Relaxed structures from a DFT study of InMe3 adsorbed on diamond(100)-(2×1), with one H on each dimer atom

They can include metastable forms and reference structures, such as a clean host or a free molecule. Learned potentials proposed many of the starting structures, and made any amorphous part.

A slab (C131H41In), relaxed in r2SCAN+rVV10 with the first 64 atoms held:
173
Lattice="10.0616 0 0 0 10.0616 0 0 0 29" pbc="T T F"
H 0 0.053 5.001
H 2.515 0.054 5
H 5.031 0.055 5
H 7.546 0.054 5
H 0 2.539 5.028
H 2.516 2.54 5.028
H 5.031 2.541 5.029
H 7.546 2.54 5.028
H 0 5.085 5
H 2.516 5.085 5
H 5.031 5.085 5.001
H 7.546 5.085 5
H 0 7.57 5.028
H 2.517 7.57 5.029
H 5.031 7.57 5.028
H 7.545 7.57 5.029
C 0 0.473 6.012
C 2.515 0.473 6.011
C 5.031 0.474 6.012
C 7.546 0.473 6.011
C 0 2.096 6.029
C 2.515 2.097 6.029
C 5.031 2.097 6.03
C 7.546 2.097 6.029
C 0 5.504 6.012
C 2.515 5.504 6.012
C 5.031 5.504 6.012
C 7.546 5.504 6.012
C 0 7.127 6.03
C 2.516 7.127 6.03
C 5.031 7.127 6.029
C 7.546 7.127 6.03
C 1.258 0.11 6.818
C 3.773 0.11 6.818
C 6.288 0.11 6.818
C 8.804 0.11 6.818
C 1.258 2.446 6.843
C 3.773 2.446 6.844
C 6.289 2.446 6.844
C 8.804 2.446 6.843
C 1.258 5.141 6.818
C 3.773 5.141 6.819
C 6.288 5.141 6.819
C 8.804 5.141 6.818
C 1.258 7.477 6.843
C 3.774 7.477 6.843
C 6.288 7.477 6.843
C 8.804 7.477 6.843
C 1.258 3.808 7.638
C 3.773 3.808 7.638
C 6.289 3.808 7.638
C 8.804 3.808 7.638
C 1.258 8.839 7.638
C 3.773 8.839 7.638
C 6.288 8.839 7.638
C 8.804 8.839 7.638
C 1.258 1.258 7.823
C 3.773 1.258 7.823
C 6.288 1.258 7.823
C 8.804 1.258 7.823
C 1.258 6.289 7.823
C 3.773 6.289 7.824
C 6.288 6.289 7.824
C 8.804 6.289 7.823
C 0 3.809 8.563
C 2.515 3.809 8.563
C 5.031 3.809 8.563
C 7.546 3.809 8.563
C 0 8.839 8.563
C 2.515 8.839 8.563
C 5.031 8.839 8.563
C 7.546 8.839 8.563
C 0 1.261 8.674
C 2.515 1.261 8.675
C 5.031 1.261 8.675
C 7.546 1.261 8.674
C 0 6.292 8.675
C 2.515 6.292 8.675
C 5.031 6.292 8.676
C 7.546 6.292 8.675
C 0 2.556 9.456
C 2.516 2.556 9.456
C 5.031 2.556 9.457
C 7.546 2.556 9.456
C 0 7.587 9.457
C 2.515 7.587 9.457
C 5.03 7.587 9.457
C 7.546 7.587 9.457
C 0 0.008 9.568
C 2.516 0.008 9.568
C 5.031 0.008 9.569
C 7.546 0.008 9.568
C 0 5.039 9.569
C 2.515 5.039 9.569
C 5.031 5.039 9.569
C 7.546 5.039 9.569
C 1.258 2.558 10.307
C 3.773 2.558 10.308
C 6.288 2.558 10.308
C 8.804 2.558 10.306
C 1.258 7.589 10.308
C 3.773 7.589 10.309
C 6.288 7.589 10.308
C 8.804 7.589 10.308
C 1.258 0.008 10.493
C 3.773 0.009 10.494
C 6.288 0.009 10.494
C 8.804 0.008 10.492
C 1.258 5.04 10.494
C 3.773 5.04 10.495
C 6.289 5.04 10.494
C 8.804 5.04 10.494
C 1.259 1.37 11.287
C 3.773 1.371 11.288
C 6.288 1.371 11.288
C 8.804 1.371 11.285
C 1.259 3.706 11.312
C 3.773 3.706 11.314
C 6.288 3.706 11.313
C 8.804 3.707 11.311
C 1.258 6.402 11.29
C 3.773 6.402 11.29
C 6.288 6.402 11.289
C 8.804 6.402 11.289
C 1.258 8.738 11.313
C 3.773 8.738 11.314
C 6.288 8.738 11.313
C 8.804 8.738 11.313
C 2.516 1.72 12.102
C 5.031 1.72 12.103
C 7.548 1.719 12.099
C 10.06 1.719 12.098
C 0 3.343 12.117
C 2.515 3.342 12.121
C 5.031 3.343 12.12
C 7.547 3.343 12.117
C 0 6.752 12.103
C 2.515 6.753 12.103
C 5.031 6.753 12.103
C 7.546 6.753 12.102
C 0 8.376 12.12
C 2.515 8.376 12.12
C 5.031 8.376 12.12
C 7.546 8.376 12.12
H 0.002 1.268 13.096
H 2.516 1.275 13.102
H 5.031 1.279 13.105
H 7.547 1.273 13.098
H 0.005 3.776 13.125
H 2.514 3.761 13.133
H 5.031 3.763 13.132
H 7.543 3.77 13.128
H 2.514 6.312 13.106
H 5.031 6.312 13.106
H 7.546 6.313 13.105
H 10.06 6.314 13.106
H 0 8.794 13.132
H 2.514 8.796 13.132
H 5.031 8.795 13.132
H 7.547 8.794 13.132
H 8.595 5.34 15.043
H 6.332 2.423 15.078
H 1.559 1.806 15.232
H 0.506 0.375 15.319
H 0.269 5.091 15.33
H 6.977 0.809 15.445
In 9.029 2.666 15.597
C 0.701 1.363 15.739
C 7.013 1.864 15.721
C 9.327 4.819 15.662
H 9.204 5.168 16.69
H 0.961 1.236 16.793
H 6.661 1.96 16.751

A slab (C131H41In), relaxed in r2SCAN+rVV10 with the first 64 atoms held:
173
Lattice="10.0616 0 0 0 10.0616 0 0 0 29" pbc="T T F"
H 0 0.053 5.001
H 2.515 0.054 5
H 5.031 0.055 5
H 7.546 0.054 5
H 0 2.539 5.028
H 2.516 2.54 5.028
H 5.031 2.541 5.029
H 7.546 2.54 5.028
H 0 5.085 5
H 2.516 5.085 5
H 5.031 5.085 5.001
H 7.546 5.085 5
H 0 7.57 5.028
H 2.517 7.57 5.029
H 5.031 7.57 5.028
H 7.545 7.57 5.029
C 0 0.473 6.012
C 2.515 0.473 6.011
C 5.031 0.474 6.012
C 7.546 0.473 6.011
C 0 2.096 6.029
C 2.515 2.097 6.029
C 5.031 2.097 6.03
C 7.546 2.097 6.029
C 0 5.504 6.012
C 2.515 5.504 6.012
C 5.031 5.504 6.012
C 7.546 5.504 6.012
C 0 7.127 6.03
C 2.516 7.127 6.03
C 5.031 7.127 6.029
C 7.546 7.127 6.03
C 1.258 0.11 6.818
C 3.773 0.11 6.818
C 6.288 0.11 6.818
C 8.804 0.11 6.818
C 1.258 2.446 6.843
C 3.773 2.446 6.844
C 6.289 2.446 6.844
C 8.804 2.446 6.843
C 1.258 5.141 6.818
C 3.773 5.141 6.819
C 6.288 5.141 6.819
C 8.804 5.141 6.818
C 1.258 7.477 6.843
C 3.774 7.477 6.843
C 6.288 7.477 6.843
C 8.804 7.477 6.843
C 1.258 3.808 7.638
C 3.773 3.808 7.638
C 6.289 3.808 7.638
C 8.804 3.808 7.638
C 1.258 8.839 7.638
C 3.773 8.839 7.638
C 6.288 8.839 7.638
C 8.804 8.839 7.638
C 1.258 1.258 7.823
C 3.773 1.258 7.823
C 6.288 1.258 7.823
C 8.804 1.258 7.823
C 1.258 6.289 7.823
C 3.773 6.289 7.824
C 6.288 6.289 7.824
C 8.804 6.289 7.823
C 0 3.808 8.563
C 2.515 3.808 8.563
C 5.031 3.808 8.563
C 7.546 3.808 8.563
C 0 8.84 8.563
C 2.515 8.839 8.563
C 5.031 8.84 8.563
C 7.546 8.84 8.563
C 0 1.261 8.675
C 2.515 1.261 8.675
C 5.031 1.261 8.675
C 7.546 1.261 8.675
C 0 6.292 8.674
C 2.515 6.292 8.675
C 5.03 6.292 8.675
C 7.546 6.292 8.675
C 0 2.556 9.457
C 2.515 2.556 9.457
C 5.031 2.556 9.457
C 7.546 2.556 9.457
C 0 7.587 9.456
C 2.516 7.587 9.457
C 5.03 7.587 9.456
C 7.546 7.587 9.456
C 0 0.009 9.568
C 2.516 0.009 9.569
C 5.031 0.009 9.569
C 7.546 0.009 9.569
C 0 5.039 9.568
C 2.516 5.039 9.569
C 5.031 5.039 9.569
C 7.546 5.039 9.568
C 1.258 2.558 10.308
C 3.773 2.558 10.309
C 6.288 2.558 10.308
C 8.804 2.558 10.308
C 1.257 7.589 10.308
C 3.773 7.589 10.308
C 6.288 7.589 10.307
C 8.804 7.589 10.306
C 1.258 0.009 10.494
C 3.773 0.009 10.495
C 6.288 0.009 10.494
C 8.804 0.01 10.494
C 1.258 5.039 10.494
C 3.773 5.04 10.494
C 6.288 5.039 10.494
C 8.804 5.039 10.493
C 1.258 1.371 11.29
C 3.773 1.371 11.29
C 6.289 1.371 11.29
C 8.804 1.371 11.29
C 1.258 3.707 11.314
C 3.773 3.707 11.314
C 6.288 3.707 11.313
C 8.804 3.707 11.313
C 1.259 6.402 11.288
C 3.773 6.402 11.289
C 6.288 6.402 11.287
C 8.803 6.402 11.286
C 1.259 8.738 11.312
C 3.773 8.738 11.313
C 6.288 8.737 11.312
C 8.803 8.738 11.311
C 0 1.722 12.103
C 2.515 1.722 12.103
C 5.031 1.722 12.103
C 7.546 1.721 12.103
C 0 3.345 12.12
C 2.515 3.345 12.12
C 5.031 3.344 12.12
C 7.546 3.344 12.119
C 2.516 6.752 12.103
C 5.031 6.752 12.103
C 7.546 6.751 12.098
C 10.06 6.751 12.099
C -0.001 8.375 12.117
C 2.516 8.375 12.119
C 5.031 8.374 12.12
C 7.546 8.374 12.117
H 0.001 1.282 13.106
H 2.515 1.281 13.106
H 5.032 1.281 13.106
H 7.546 1.282 13.106
H -0.001 3.764 13.132
H 2.515 3.764 13.132
H 5.033 3.764 13.132
H 7.544 3.763 13.131
H 0.003 6.298 13.098
H 2.516 6.313 13.105
H 5.031 6.31 13.104
H 7.543 6.301 13.096
H 0.004 8.805 13.126
H 2.517 8.796 13.129
H 5.032 8.793 13.132
H 7.543 8.8 13.126
H 8.96 0.109 14.969
H 1.666 7.682 15.072
H 7.921 4.985 15.191
H 1.277 5.982 15.406
H 6.599 6.161 15.363
H 7.32 9.658 15.418
In 9.024 7.481 15.592
C 7.579 5.864 15.738
C 1.082 7.013 15.705
C 8.379 9.557 15.66
H 1.424 7.141 16.735
H 8.541 9.948 16.667
H 7.471 5.582 16.788

A slab (C131H41In), relaxed in r2SCAN+rVV10 with the first 64 atoms held:
173
Lattice="10.0616 0 0 0 10.0616 0 0 0 29" pbc="T T F"
H 0 0.053 5.001
H 2.515 0.054 5
H 5.031 0.055 5
H 7.546 0.054 5
H 0 2.539 5.028
H 2.516 2.54 5.028
H 5.031 2.541 5.029
H 7.546 2.54 5.028
H 0 5.085 5
H 2.516 5.085 5
H 5.031 5.085 5.001
H 7.546 5.085 5
H 0 7.57 5.028
H 2.517 7.57 5.029
H 5.031 7.57 5.028
H 7.545 7.57 5.029
C 0 0.473 6.012
C 2.515 0.473 6.011
C 5.031 0.474 6.012
C 7.546 0.473 6.011
C 0 2.096 6.029
C 2.515 2.097 6.029
C 5.031 2.097 6.03
C 7.546 2.097 6.029
C 0 5.504 6.012
C 2.515 5.504 6.012
C 5.031 5.504 6.012
C 7.546 5.504 6.012
C 0 7.127 6.03
C 2.516 7.127 6.03
C 5.031 7.127 6.029
C 7.546 7.127 6.03
C 1.258 0.11 6.818
C 3.773 0.11 6.818
C 6.288 0.11 6.818
C 8.804 0.11 6.818
C 1.258 2.446 6.843
C 3.773 2.446 6.844
C 6.289 2.446 6.844
C 8.804 2.446 6.843
C 1.258 5.141 6.818
C 3.773 5.141 6.819
C 6.288 5.141 6.819
C 8.804 5.141 6.818
C 1.258 7.477 6.843
C 3.774 7.477 6.843
C 6.288 7.477 6.843
C 8.804 7.477 6.843
C 1.258 3.808 7.638
C 3.773 3.808 7.638
C 6.289 3.808 7.638
C 8.804 3.808 7.638
C 1.258 8.839 7.638
C 3.773 8.839 7.638
C 6.288 8.839 7.638
C 8.804 8.839 7.638
C 1.258 1.258 7.823
C 3.773 1.258 7.823
C 6.288 1.258 7.823
C 8.804 1.258 7.823
C 1.258 6.289 7.823
C 3.773 6.289 7.824
C 6.288 6.289 7.824
C 8.804 6.289 7.823
C 0 3.808 8.563
C 2.515 3.808 8.563
C 5.031 3.808 8.563
C 7.546 3.808 8.563
C 0 8.84 8.563
C 2.515 8.839 8.563
C 5.031 8.84 8.563
C 7.546 8.839 8.563
C 0 1.261 8.675
C 2.515 1.261 8.675
C 5.031 1.261 8.675
C 7.546 1.261 8.675
C 0 6.291 8.675
C 2.515 6.292 8.675
C 5.031 6.292 8.675
C 7.546 6.292 8.675
C 0 2.556 9.457
C 2.515 2.556 9.457
C 5.031 2.556 9.457
C 7.546 2.556 9.457
C 0 7.587 9.456
C 2.516 7.587 9.456
C 5.031 7.587 9.456
C 7.546 7.587 9.457
C 0 0.009 9.568
C 2.516 0.009 9.568
C 5.031 0.009 9.569
C 7.546 0.009 9.569
C 0 5.039 9.569
C 2.515 5.039 9.569
C 5.031 5.039 9.569
C 7.546 5.039 9.569
C 1.258 2.558 10.309
C 3.773 2.558 10.308
C 6.288 2.558 10.309
C 8.804 2.558 10.309
C 1.257 7.589 10.307
C 3.773 7.589 10.307
C 6.288 7.589 10.308
C 8.804 7.589 10.308
C 1.258 0.01 10.493
C 3.773 0.009 10.494
C 6.288 0.009 10.494
C 8.804 0.009 10.494
C 1.258 5.039 10.494
C 3.773 5.039 10.494
C 6.288 5.04 10.495
C 8.804 5.039 10.494
C 1.258 1.371 11.29
C 3.773 1.371 11.289
C 6.288 1.371 11.29
C 8.804 1.371 11.29
C 1.258 3.707 11.314
C 3.773 3.707 11.314
C 6.288 3.707 11.314
C 8.804 3.707 11.314
C 1.258 6.402 11.288
C 3.774 6.402 11.288
C 6.288 6.402 11.289
C 8.803 6.402 11.289
C 1.259 8.738 11.311
C 3.774 8.738 11.312
C 6.288 8.738 11.313
C 8.802 8.738 11.312
C 0 1.721 12.103
C 2.516 1.721 12.103
C 5.031 1.721 12.103
C 7.546 1.721 12.103
C 0 3.344 12.12
C 2.516 3.344 12.121
C 5.031 3.344 12.12
C 7.546 3.344 12.12
C 0 6.752 12.101
C 2.516 6.752 12.101
C 5.03 6.752 12.103
C 7.545 6.752 12.102
C 0.001 8.376 12.115
C 2.515 8.375 12.117
C 5.031 8.375 12.12
C 7.545 8.375 12.12
H 0 1.281 13.106
H 2.519 1.281 13.105
H 5.029 1.281 13.106
H 7.546 1.28 13.106
H 0 3.762 13.133
H 2.516 3.763 13.133
H 5.03 3.763 13.132
H 7.546 3.763 13.132
H 2.518 6.307 13.1
H 5.03 6.311 13.105
H 7.544 6.309 13.103
H 10.058 6.303 13.102
H 2.519 8.802 13.125
H 5.031 8.794 13.131
H 7.544 8.793 13.13
H 10.055 8.815 13.123
H 1.259 5.228 15.006
H 1.576 0.435 15.078
H 8.231 7.344 15.121
H 3.055 9.55 15.355
H 2.815 5.958 15.452
H 8.405 9.077 15.465
In 0.837 7.894 15.592
C 1.751 5.925 15.687
C 8.738 8.078 15.748
C 2.028 9.71 15.685
H 2.051 0.001 16.719
H 1.635 5.534 16.701
H 8.438 7.899 16.784

A slab (C131H41In), relaxed in r2SCAN+rVV10 with the first 64 atoms held:
173
Lattice="10.0616 0 0 0 10.0616 0 0 0 29" pbc="T T F"
H 0 0.053 5.001
H 2.515 0.054 5
H 5.031 0.055 5
H 7.546 0.054 5
H 0 2.539 5.028
H 2.516 2.54 5.028
H 5.031 2.541 5.029
H 7.546 2.54 5.028
H 0 5.085 5
H 2.516 5.085 5
H 5.031 5.085 5.001
H 7.546 5.085 5
H 0 7.57 5.028
H 2.517 7.57 5.029
H 5.031 7.57 5.028
H 7.545 7.57 5.029
C 0 0.473 6.012
C 2.515 0.473 6.011
C 5.031 0.474 6.012
C 7.546 0.473 6.011
C 0 2.096 6.029
C 2.515 2.097 6.029
C 5.031 2.097 6.03
C 7.546 2.097 6.029
C 0 5.504 6.012
C 2.515 5.504 6.012
C 5.031 5.504 6.012
C 7.546 5.504 6.012
C 0 7.127 6.03
C 2.516 7.127 6.03
C 5.031 7.127 6.029
C 7.546 7.127 6.03
C 1.258 0.11 6.818
C 3.773 0.11 6.818
C 6.288 0.11 6.818
C 8.804 0.11 6.818
C 1.258 2.446 6.843
C 3.773 2.446 6.844
C 6.289 2.446 6.844
C 8.804 2.446 6.843
C 1.258 5.141 6.818
C 3.773 5.141 6.819
C 6.288 5.141 6.819
C 8.804 5.141 6.818
C 1.258 7.477 6.843
C 3.774 7.477 6.843
C 6.288 7.477 6.843
C 8.804 7.477 6.843
C 1.258 3.808 7.638
C 3.773 3.808 7.638
C 6.289 3.808 7.638
C 8.804 3.808 7.638
C 1.258 8.839 7.638
C 3.773 8.839 7.638
C 6.288 8.839 7.638
C 8.804 8.839 7.638
C 1.258 1.258 7.823
C 3.773 1.258 7.823
C 6.288 1.258 7.823
C 8.804 1.258 7.823
C 1.258 6.289 7.823
C 3.773 6.289 7.824
C 6.288 6.289 7.824
C 8.804 6.289 7.823
C 0 3.809 8.563
C 2.515 3.809 8.563
C 5.031 3.809 8.563
C 7.546 3.809 8.563
C 0 8.839 8.564
C 2.515 8.839 8.563
C 5.031 8.839 8.563
C 7.546 8.839 8.563
C 0 1.261 8.675
C 2.515 1.261 8.675
C 5.031 1.261 8.675
C 7.546 1.261 8.675
C 0 6.292 8.675
C 2.515 6.292 8.675
C 5.031 6.292 8.675
C 7.546 6.292 8.675
C 0 2.555 9.456
C 2.515 2.555 9.456
C 5.031 2.555 9.456
C 7.547 2.556 9.457
C 0 7.587 9.457
C 2.515 7.587 9.457
C 5.031 7.587 9.457
C 7.546 7.587 9.457
C 0 0.009 9.569
C 2.515 0.008 9.569
C 5.031 0.008 9.569
C 7.546 0.008 9.569
C 0 5.04 9.568
C 2.515 5.039 9.568
C 5.031 5.04 9.568
C 7.546 5.039 9.569
C 1.257 2.558 10.308
C 3.773 2.558 10.307
C 6.288 2.559 10.307
C 8.805 2.558 10.308
C 1.258 7.589 10.309
C 3.773 7.589 10.309
C 6.289 7.589 10.308
C 8.804 7.589 10.309
C 1.258 0.009 10.495
C 3.773 0.008 10.494
C 6.289 0.009 10.494
C 8.804 0.009 10.495
C 1.258 5.04 10.494
C 3.773 5.04 10.493
C 6.288 5.04 10.494
C 8.804 5.04 10.494
C 1.258 1.371 11.29
C 3.772 1.371 11.289
C 6.29 1.371 11.288
C 8.804 1.371 11.29
C 1.257 3.707 11.311
C 3.772 3.708 11.311
C 6.29 3.708 11.311
C 8.805 3.707 11.312
C 1.258 6.402 11.29
C 3.773 6.402 11.29
C 6.289 6.402 11.29
C 8.804 6.402 11.29
C 1.258 8.738 11.314
C 3.773 8.737 11.314
C 6.288 8.737 11.314
C 8.804 8.738 11.314
C 0 1.723 12.104
C 2.515 1.724 12.103
C 5.031 1.722 12.099
C 7.546 1.723 12.103
C 0 3.345 12.12
C 2.515 3.347 12.117
C 5.03 3.347 12.117
C 7.547 3.346 12.118
C 0 6.752 12.104
C 2.515 6.752 12.103
C 5.031 6.752 12.103
C 7.546 6.752 12.103
C 0 8.375 12.12
C 2.515 8.375 12.12
C 5.031 8.375 12.12
C 7.546 8.375 12.12
H 0.001 1.282 13.107
H 2.515 1.282 13.107
H 5.034 1.258 13.095
H 7.544 1.283 13.106
H 0 3.765 13.131
H 2.514 3.769 13.124
H 5.032 3.783 13.124
H 7.549 3.768 13.126
H 0 6.311 13.106
H 2.515 6.311 13.106
H 5.03 6.313 13.107
H 7.546 6.311 13.106
H 0 8.793 13.132
H 2.516 8.793 13.132
H 5.03 8.791 13.131
H 7.546 8.794 13.132
H 3.89 9.868 15.07
H 7.494 2.825 15.315
H 2.097 2.976 15.316
H 6.641 4.384 15.296
H 3.031 4.49 15.35
H 5.654 9.823 15.274
In 4.783 2.363 15.614
C 4.726 0.19 15.656
C 6.685 3.401 15.766
C 2.934 3.494 15.785
H 4.595 9.916 16.687
H 6.919 3.545 16.824
H 2.706 3.614 16.847

The free adsorbate (C3H9In), relaxed in r2SCAN+rVV10:
13
C3H9In
In 0.009 -0.015 -0.024
C 1.729 -1.335 -0.014
H 1.47 -2.335 -0.36
H 2.114 -1.417 1.005
H 2.53 -0.936 -0.637
C 0.287 2.137 -0.02
H 1.316 2.412 -0.248
H 0.036 2.534 0.966
H -0.377 2.611 -0.743
C -2.007 -0.817 0.008
H -2.628 -0.319 -0.738
H -2.02 -1.89 -0.179
H -2.458 -0.631 0.985
